Relaxed structures: I41/amd TiO2(112) on Fd-3m Si(110)

3 cells of TiO2(112) on 4 of Si(110), with [11-1] along [001]; the film is strained by −0.5% and −4.3% in the plane and +3.2% along its normal. The learned potential PET-MAD placed the film on the substrate, for up to three pairs of terminations. DFT then relaxed up to 6 Å on each side of the interface, with the rest of the substrate held and the rest of the film rigid, and the same atoms of each slab alone.

The interface (8 H, 96 O, 96 Si and 48 Ti atoms), relaxed in r2SCAN+rVV10:
248
Lattice="0 5.431 0 -15.3612 0 0 0 0 56" pbc="T T F"
H -15.353 2.223 6.742
H -11.513 2.223 6.742
H -7.673 2.223 6.742
H -3.832 2.223 6.742
H -13.43 4.58 6.742
H -9.589 4.58 6.742
H -5.749 4.58 6.742
H -1.909 4.58 6.742
Si -13.434 0.02 7.957
Si -9.593 0.02 7.957
Si -5.753 0.02 7.957
Si -1.913 0.02 7.957
Si -15.353 1.355 7.958
Si -11.513 1.355 7.958
Si -7.672 1.355 7.958
Si -3.832 1.355 7.958
Si -15.355 2.723 9.858
Si -11.515 2.723 9.858
Si -7.675 2.723 9.858
Si -3.834 2.723 9.858
Si -13.434 4.077 9.857
Si -9.594 4.077 9.857
Si -5.754 4.077 9.857
Si -1.913 4.077 9.857
Si -13.439 0.004 11.772
Si -9.598 0.004 11.772
Si -5.758 0.004 11.772
Si -1.918 0.004 11.772
Si -15.357 1.359 11.77
Si -11.517 1.359 11.77
Si -7.677 1.359 11.77
Si -3.836 1.359 11.77
Si -11.521 2.716 13.685
Si -7.681 2.716 13.685
Si -3.84 2.716 13.685
Si 0 2.716 13.685
Si -13.441 4.073 13.685
Si -9.601 4.073 13.685
Si -5.76 4.073 13.685
Si -1.92 4.073 13.685
Si -13.441 0 15.605
Si -9.601 0 15.605
Si -5.76 0 15.605
Si -1.92 0 15.605
Si -11.521 1.358 15.605
Si -7.681 1.358 15.605
Si -3.84 1.358 15.605
Si 0 1.358 15.605
Si -11.521 2.716 17.525
Si -7.681 2.716 17.525
Si -3.84 2.716 17.525
Si 0 2.716 17.525
Si -13.441 4.073 17.525
Si -9.601 4.073 17.525
Si -5.76 4.073 17.525
Si -1.92 4.073 17.525
Si -13.441 0 19.445
Si -9.601 0 19.445
Si -5.76 0 19.445
Si -1.92 0 19.445
Si -11.521 1.358 19.445
Si -7.681 1.358 19.445
Si -3.84 1.358 19.445
Si 0 1.358 19.445
Si -11.521 2.716 21.366
Si -7.681 2.716 21.366
Si -3.84 2.716 21.366
Si 0 2.716 21.366
Si -13.441 4.073 21.366
Si -9.601 4.073 21.366
Si -5.76 4.073 21.366
Si -1.92 4.073 21.366
Si -13.441 0 23.286
Si -9.601 0 23.286
Si -5.76 0 23.286
Si -1.92 0 23.286
Si -11.521 1.358 23.286
Si -7.681 1.358 23.286
Si -3.84 1.358 23.286
Si 0 1.358 23.286
Si -15.353 2.68 25.233
Si -11.535 2.728 25.233
Si -7.661 2.744 25.183
Si -3.839 2.713 25.178
Si -1.9 4.028 25.183
Si -13.456 4.091 25.219
Si -9.602 4.076 25.197
Si -5.747 4.074 25.207
Si -9.567 0.114 27.03
Si -3.781 1.256 27.007
Si -13.446 0.046 27.133
Si -7.611 1.384 27.085
Si -1.917 5.323 27.116
Si -0.074 1.328 27.176
Si -11.52 1.396 27.183
Si -5.743 5.405 27.155
Si -3.675 2.649 28.833
Si -9.637 4.07 28.785
Si -13.541 3.917 28.858
Si -7.72 2.71 29.013
Si -5.631 3.93 29.02
Si -11.477 2.711 29.134
Si -0.211 2.738 29.056
Si -2.029 4.284 29.221
O -3.788 1.786 30.315
O -13.919 4.656 30.322
O -8.086 1.775 30.38
O -9.665 4.727 30.361
O -5.177 4.513 30.56
O -13.306 2.021 30.963
Ti -3.476 0.188 31.45
Ti -8.544 0.374 31.556
Ti -14.798 2.916 31.594
Ti -10.026 3.06 31.567
Ti -13.584 0.392 31.686
Ti -4.793 2.904 31.698
O -9.756 1.382 32.446
O -15.017 1.202 32.483
O -4.708 1.183 32.542
O -3.567 3.918 32.48
O -8.702 4.029 32.476
O -2.163 0.459 32.739
O -12.136 0.39 32.808
O -7.213 0.46 32.824
O -6.203 3.144 32.833
O -11.319 3.228 32.787
O -1.031 3.167 32.806
O -13.946 4.12 32.787
Ti -0.939 1.547 33.901
Ti -7.411 4.227 33.926
Ti -2.199 4.232 33.914
Ti -11.11 1.542 33.965
Ti -6.018 1.493 33.971
Ti -12.528 4.254 33.976
O -12.421 2.518 34.875
O -7.336 2.517 34.897
O -2.222 2.512 34.876
O -6.091 5.223 34.906
O -0.935 5.226 34.853
O -11.2 5.291 34.932
O -14.996 1.84 35.278
O -9.844 1.847 35.28
O -4.76 1.84 35.317
O -8.668 4.55 35.29
O -3.513 4.552 35.289
O -13.696 4.579 35.405
Ti -15.052 0.136 36.337
Ti -9.932 0.136 36.337
Ti -4.811 0.136 36.337
Ti -13.707 2.849 36.333
Ti -8.587 2.849 36.333
Ti -3.466 2.849 36.333
O -13.769 1.143 37.343
O -8.649 1.143 37.343
O -3.529 1.143 37.343
O -14.99 3.857 37.34
O -9.869 3.857 37.34
O -4.749 3.857 37.34
O -11.212 0.433 37.733
O -6.091 0.433 37.733
O -0.971 0.433 37.733
O -12.429 3.15 37.734
O -7.308 3.15 37.734
O -2.188 3.15 37.734
Ti -12.492 1.442 38.744
Ti -7.372 1.442 38.744
Ti -2.251 1.442 38.744
Ti -11.147 4.155 38.74
Ti -6.027 4.155 38.74
Ti -0.906 4.155 38.74
O -12.43 5.162 39.747
O -7.309 5.162 39.747
O -2.189 5.162 39.747
O -11.209 2.448 39.75
O -6.089 2.448 39.75
O -0.968 2.448 39.75
O -13.772 1.739 40.14
O -8.652 1.739 40.14
O -3.531 1.739 40.14
O -14.989 4.456 40.141
O -9.868 4.456 40.141
O -4.748 4.456 40.141
Ti -13.707 0.029 41.147
Ti -8.587 0.029 41.147
Ti -3.466 0.029 41.147
Ti -15.052 2.747 41.151
Ti -9.932 2.747 41.151
Ti -4.811 2.747 41.151
O -14.99 1.037 42.154
O -9.869 1.037 42.154
O -4.749 1.037 42.154
O -13.769 3.754 42.157
O -8.649 3.754 42.157
O -3.528 3.754 42.157
O -12.429 0.33 42.548
O -7.308 0.33 42.548
O -2.188 0.33 42.548
O -11.212 3.044 42.547
O -6.091 3.044 42.547
O -0.971 3.044 42.547
Ti -11.147 1.335 43.554
Ti -6.027 1.335 43.554
Ti -0.906 1.335 43.554
Ti -12.492 4.053 43.558
Ti -7.372 4.053 43.558
Ti -2.251 4.053 43.558
O -12.442 2.362 44.56
O -7.322 2.362 44.56
O -2.202 2.362 44.56
O -11.196 5.078 44.562
O -6.075 5.078 44.562
O -0.955 5.078 44.562
O -14.997 1.676 44.935
O -9.877 1.676 44.935
O -4.757 1.676 44.935
O -13.761 4.392 44.935
O -8.641 4.392 44.935
O -3.52 4.392 44.935
Ti -13.78 2.678 45.942
Ti -8.66 2.678 45.942
Ti -3.54 2.678 45.942
Ti -14.979 5.394 45.942
Ti -9.859 5.394 45.942
Ti -4.739 5.394 45.942
O -13.743 1.02 46.981
O -8.623 1.02 46.981
O -3.502 1.02 46.981
O -15.014 3.735 46.98
O -9.894 3.735 46.98
O -4.773 3.735 46.98
O -11.13 0.386 47.292
O -6.009 0.386 47.292
O -0.889 0.386 47.292
O -12.504 3.101 47.289
O -7.384 3.101 47.289
O -2.264 3.101 47.289
Ti -12.29 1.239 48.313
Ti -7.17 1.239 48.313
Ti -2.049 1.239 48.313
Ti -11.35 3.953 48.313
Ti -6.229 3.953 48.313
Ti -1.109 3.953 48.313
O -11.214 2.441 49.3
O -6.094 2.441 49.3
O -0.974 2.441 49.3
O -12.427 5.156 49.296
O -7.307 5.156 49.296
O -2.186 5.156 49.296

The strained slab of I41/amd TiO2(112) alone (96 O and 48 Ti atoms), relaxed in r2SCAN+rVV10:
144
Lattice="0 5.431 0 -15.3612 0 0 0 0 32" pbc="T T F"
O -13.763 1.734 6.647
O -8.641 1.734 6.647
O -3.522 1.734 6.648
O -9.854 4.45 6.649
O -14.975 4.45 6.649
O -4.733 4.45 6.649
Ti -13.896 0.22 7.622
Ti -8.776 0.22 7.622
Ti -3.655 0.22 7.622
Ti -14.838 2.935 7.623
Ti -9.717 2.935 7.622
Ti -4.598 2.936 7.623
O -15.058 1.064 8.648
O -9.938 1.064 8.647
O -4.817 1.064 8.649
O -13.673 3.779 8.645
O -8.553 3.78 8.646
O -3.433 3.779 8.646
O -12.449 0.449 8.964
O -7.329 0.45 8.964
O -2.208 0.449 8.963
O -11.162 3.165 8.965
O -6.043 3.164 8.965
O -0.922 3.164 8.965
Ti -11.197 1.517 9.999
Ti -6.077 1.517 9.999
Ti -0.956 1.516 10
Ti -12.417 4.233 10.002
Ti -7.297 4.233 10.002
Ti -2.176 4.233 10.002
O -12.419 2.511 11.011
O -7.298 2.511 11.011
O -2.178 2.511 11.011
O -11.195 5.227 11.011
O -6.074 5.227 11.011
O -0.954 5.227 11.011
O -14.986 1.818 11.376
O -9.865 1.818 11.376
O -4.745 1.818 11.376
O -13.749 4.533 11.375
O -8.629 4.533 11.375
O -3.508 4.533 11.376
Ti -15.04 0.126 12.39
Ti -9.92 0.126 12.39
Ti -4.8 0.126 12.39
Ti -13.695 2.839 12.387
Ti -8.575 2.839 12.387
Ti -3.455 2.839 12.387
O -13.758 1.132 13.397
O -8.637 1.132 13.397
O -3.517 1.132 13.397
O -14.978 3.846 13.394
O -9.858 3.846 13.394
O -4.737 3.846 13.394
O -11.2 0.423 13.787
O -6.08 0.423 13.787
O -0.959 0.423 13.787
O -12.417 3.139 13.788
O -7.296 3.139 13.788
O -2.176 3.139 13.788
Ti -12.48 1.431 14.798
Ti -7.36 1.431 14.798
Ti -2.239 1.431 14.798
Ti -11.135 4.144 14.794
Ti -6.015 4.144 14.794
Ti -0.894 4.144 14.794
O -11.197 2.438 15.804
O -6.077 2.438 15.804
O -0.957 2.438 15.804
O -12.418 5.152 15.801
O -7.297 5.152 15.801
O -2.177 5.152 15.801
O -13.76 1.728 16.194
O -8.64 1.728 16.194
O -3.52 1.728 16.194
O -14.977 4.445 16.195
O -9.857 4.445 16.195
O -4.736 4.445 16.195
Ti -13.695 0.019 17.201
Ti -8.575 0.019 17.201
Ti -3.455 0.019 17.201
Ti -15.04 2.736 17.205
Ti -9.92 2.736 17.205
Ti -4.8 2.736 17.205
O -14.978 1.026 18.208
O -9.858 1.026 18.208
O -4.737 1.026 18.208
O -13.758 3.743 18.211
O -8.637 3.743 18.211
O -3.517 3.743 18.211
O -12.417 0.319 18.602
O -7.296 0.319 18.602
O -2.176 0.319 18.602
O -11.2 3.033 18.601
O -6.08 3.033 18.601
O -0.959 3.033 18.601
Ti -11.135 1.324 19.608
Ti -6.015 1.324 19.608
Ti -0.894 1.324 19.608
Ti -12.48 4.042 19.612
Ti -7.36 4.042 19.612
Ti -2.239 4.042 19.612
O -12.431 2.352 20.614
O -7.31 2.352 20.614
O -2.19 2.352 20.614
O -11.184 5.067 20.616
O -6.064 5.067 20.616
O -0.943 5.067 20.616
O -14.986 1.666 20.989
O -9.865 1.666 20.989
O -4.745 1.666 20.989
O -13.749 4.381 20.989
O -8.629 4.381 20.989
O -3.509 4.381 20.989
Ti -13.769 2.667 21.996
Ti -8.648 2.667 21.996
Ti -3.528 2.667 21.996
Ti -14.968 5.384 21.996
Ti -9.847 5.384 21.996
Ti -4.727 5.384 21.996
O -13.732 1.009 23.035
O -8.611 1.009 23.035
O -3.491 1.009 23.035
O -15.002 3.724 23.033
O -9.882 3.724 23.033
O -4.761 3.724 23.033
O -11.118 0.375 23.346
O -5.997 0.375 23.346
O -0.877 0.375 23.346
O -12.493 3.091 23.343
O -7.372 3.091 23.343
O -2.252 3.091 23.343
Ti -12.278 1.228 24.367
Ti -7.158 1.228 24.367
Ti -2.037 1.228 24.367
Ti -11.338 3.942 24.367
Ti -6.218 3.942 24.367
Ti -1.097 3.942 24.367
O -12.415 5.145 25.35
O -7.295 5.145 25.35
O -2.175 5.145 25.35
O -11.203 2.431 25.354
O -6.082 2.431 25.354
O -0.962 2.431 25.354
